Relaxed structures: In0.8125Al0.1875As/In0.25Al0.75As0.1875Sb0.8125 on In0.875Al0.125As(001)

Each layer is strained to the substrate's lattice, and an alloy is one quasirandom cell.

A superlattice of the two layers (Al22As28In26Sb20), relaxed in r2SCAN:
96
Lattice="8.5334 0 0 0 8.5334 0 0 0 36.7475" pbc="T T T"
In 0.01 4.319 0.721
Al 4.266 4.338 0.84
In 4.301 8.463 0.785
In 8.499 8.475 0.826
As 2.212 4.298 2.187
As 6.332 4.403 2.232
As 2.152 8.515 2.287
As 6.379 8.412 2.395
In 2.173 2.169 3.733
In 6.369 2.184 3.718
In 2.163 6.374 3.788
Al 6.374 6.359 3.771
As 8.431 6.384 5.15
As 0 2.14 5.199
As 4.274 2.237 5.311
As 4.374 6.292 5.251
Al 4.285 4.277 6.701
In 8.519 4.274 6.709
In 4.286 8.517 6.7
In 8.513 8.517 6.706
As 2.24 4.274 8.104
As 6.295 4.26 8.131
As 2.143 8.526 8.221
As 6.389 0 8.251
In 2.175 2.173 9.715
In 6.362 2.169 9.719
In 2.172 6.359 9.709
In 6.36 6.358 9.712
As 8.523 2.152 11.202
As 8.53 6.371 11.182
As 4.28 2.226 11.322
As 4.268 6.299 11.3
Al 4.287 4.274 12.712
In 8.492 4.272 12.749
In 4.279 8.518 12.738
In 8.507 8.517 12.698
As 2.245 4.255 14.081
As 2.117 0.008 14.21
As 6.265 4.347 14.216
As 6.401 8.435 14.29
In 2.168 6.353 15.645
In 6.352 2.136 15.708
In 2.172 2.178 15.678
Al 6.351 6.378 15.663
As 8.434 6.286 17.013
As 0.009 2.223 17.166
As 4.351 6.406 17.16
As 4.245 2.11 17.305
Al 4.29 4.296 18.52
Al 8.499 4.302 18.476
In 0.06 8.474 18.523
Al 4.19 8.484 18.574
Sb 2.115 4.373 20.006
Sb 6.411 4.331 20.099
As 2.215 8.425 20.055
Sb 6.324 8.47 20.113
In 2.133 2.06 21.571
Al 2.15 6.495 21.589
Al 6.402 6.415 21.713
In 6.421 2.122 21.787
Sb 0.039 6.445 23.22
Sb 4.244 6.431 23.224
Sb 4.204 2.097 23.416
Sb 0.08 2.096 23.466
Al 0.006 4.347 24.849
Al 4.264 4.315 24.803
Al 4.173 8.474 24.921
Al 0.106 8.45 24.966
Sb 6.371 4.31 26.419
Sb 2.163 4.398 26.355
As 2.162 8.394 26.359
Sb 6.383 8.499 26.418
In 2.15 2.047 27.835
Al 6.375 2.125 27.947
Al 2.246 6.501 27.939
Al 6.273 6.422 28.046
Sb 0.031 6.384 29.397
Sb 8.484 2.161 29.517
As 4.22 6.456 29.466
Sb 4.307 2.101 29.583
Al 4.241 4.42 30.903
Al 0.025 4.316 31.007
Al 4.182 8.399 31.044
In 0.077 8.489 31.203
Sb 2.165 4.359 32.539
Sb 6.375 4.409 32.485
As 2.288 8.437 32.639
Sb 6.257 8.429 32.671
Al 2.189 6.48 34.13
In 2.227 2.071 34.164
In 6.332 2.208 34.181
Al 6.369 6.36 34.259
Sb 0.042 6.439 35.675
Sb 0.004 2.094 35.833
Sb 4.241 6.291 35.805
Sb 4.284 2.236 36.024
